Relaxed structures: I4/mmm Bi2O2Se(103) on R-3m GeSb2Te4(0001)

3 cells of Bi2O2Se(103) on 6 of GeSb2Te4(0001), with [31-1] along [1-210]; the film is strained by −0.1% and −4.1% in the plane and +2.7% along its normal. The learned potential PET-MAD placed the film on the substrate, for up to three pairs of terminations. DFT then relaxed up to 6 Å on each side of the interface, with the rest of the substrate held and the rest of the film rigid, and the same atoms of each slab alone.

The strained slab of I4/mmm Bi2O2Se(103) alone (48 Bi, 48 O and 24 Se atoms), relaxed in r2SCAN+rVV10:
120
Lattice="-8.5197 0 0 2.1299 -11.0674 0 0 0 34.56" pbc="T T F"
O -1.434 -8.08 6.462
O -2.143 -4.391 6.461
O -2.853 -0.701 6.461
Bi -3.782 -8.541 7.128
Bi -4.494 -4.853 7.128
Bi -5.202 -1.163 7.129
Bi -0.294 -9.86 7.348
Bi -1.005 -6.17 7.348
Bi -1.715 -2.482 7.348
Se -5.633 -10.819 7.373
Se -6.344 -7.13 7.373
Se -7.053 -3.44 7.373
O -2.368 -10.168 7.987
O -3.079 -6.48 7.987
O -3.788 -2.792 7.987
O -4.012 -8.563 9.332
O -4.722 -4.873 9.332
O -5.433 -1.185 9.333
Bi -6.283 -9.005 9.886
Bi -6.993 -5.316 9.887
Bi -7.703 -1.626 9.886
Se -0.586 -7.728 10.019
Se -1.297 -4.039 10.018
Se -2.006 -0.349 10.018
Bi -2.776 -10.259 10.261
Bi -3.486 -6.57 10.261
Bi -4.196 -2.881 10.261
O -4.939 -10.678 10.844
O -5.649 -6.989 10.844
O -6.359 -3.3 10.844
O -6.676 -9.102 12.2
O -7.386 -5.413 12.2
O -8.096 -1.724 12.2
Bi -0.37 -9.588 12.815
Bi -1.08 -5.899 12.815
Bi -1.79 -2.209 12.815
Se -3.221 -8.323 12.951
Se -3.931 -4.634 12.951
Se -4.641 -0.945 12.951
Bi -5.376 -10.77 13.082
Bi -6.086 -7.08 13.082
Bi -6.796 -3.391 13.082
O 0.226 -7.561 13.699
O -0.484 -3.871 13.699
O -1.194 -0.182 13.699
O -0.748 -9.688 15.087
O -1.458 -5.998 15.087
O -2.168 -2.309 15.087
Bi -2.961 -10.173 15.701
Bi -3.671 -6.484 15.701
Bi -4.381 -2.795 15.701
Se -5.813 -8.909 15.838
Se -6.523 -5.22 15.838
Se -7.232 -1.531 15.838
Bi -0.158 -7.666 15.969
Bi -0.868 -3.977 15.969
Bi -1.578 -0.288 15.969
O -2.366 -8.146 16.586
O -3.076 -4.457 16.586
O -3.786 -0.768 16.586
O -3.339 -10.273 17.974
O -4.049 -6.584 17.974
O -4.759 -2.895 17.974
Bi -5.553 -10.759 18.588
Bi -6.263 -7.07 18.588
Bi -6.973 -3.38 18.588
Se 0.115 -9.495 18.725
Se -0.594 -5.805 18.725
Se -1.304 -2.116 18.725
Bi -2.75 -8.251 18.856
Bi -3.46 -4.562 18.856
Bi -4.17 -0.873 18.856
O -4.957 -8.732 19.473
O -5.668 -5.042 19.473
O -6.378 -1.353 19.473
O -5.931 -10.859 20.861
O -6.641 -7.17 20.861
O -7.351 -3.48 20.861
Bi -0.335 -7.655 21.475
Bi -1.045 -3.966 21.475
Bi -1.755 -0.277 21.475
Se -2.476 -10.08 21.612
Se -3.186 -6.391 21.612
Se -3.896 -2.702 21.612
Bi -5.341 -8.837 21.743
Bi -6.051 -5.148 21.743
Bi -6.761 -1.459 21.743
O 0.971 -9.317 22.36
O 0.261 -5.628 22.36
O -0.449 -1.939 22.36
O -0.771 -7.743 23.711
O -1.481 -4.054 23.711
O -2.191 -0.365 23.711
Bi -2.943 -8.178 24.26
Bi -3.653 -4.489 24.26
Bi -4.363 -0.799 24.26
Se -5.09 -10.661 24.516
Se -5.8 -6.972 24.516
Se -6.51 -3.283 24.516
Bi 0.554 -9.424 24.699
Bi -0.156 -5.735 24.699
Bi -0.866 -2.046 24.699
O -1.696 -9.863 25.209
O -2.406 -6.173 25.209
O -3.116 -2.484 25.209
O -3.325 -8.255 26.57
O -4.035 -4.566 26.57
O -4.745 -0.877 26.57
Bi -5.432 -8.594 27.158
Se -0.015 -7.577 27.156
Bi -6.142 -4.904 27.158
Se -0.725 -3.888 27.156
Bi -6.852 -1.215 27.158
Se -1.435 -0.199 27.156
Bi -1.972 -9.902 27.414
Bi -2.682 -6.213 27.414
Bi -3.392 -2.524 27.414
O -4.244 -10.352 28.037
O -4.954 -6.662 28.037
O -5.663 -2.973 28.037
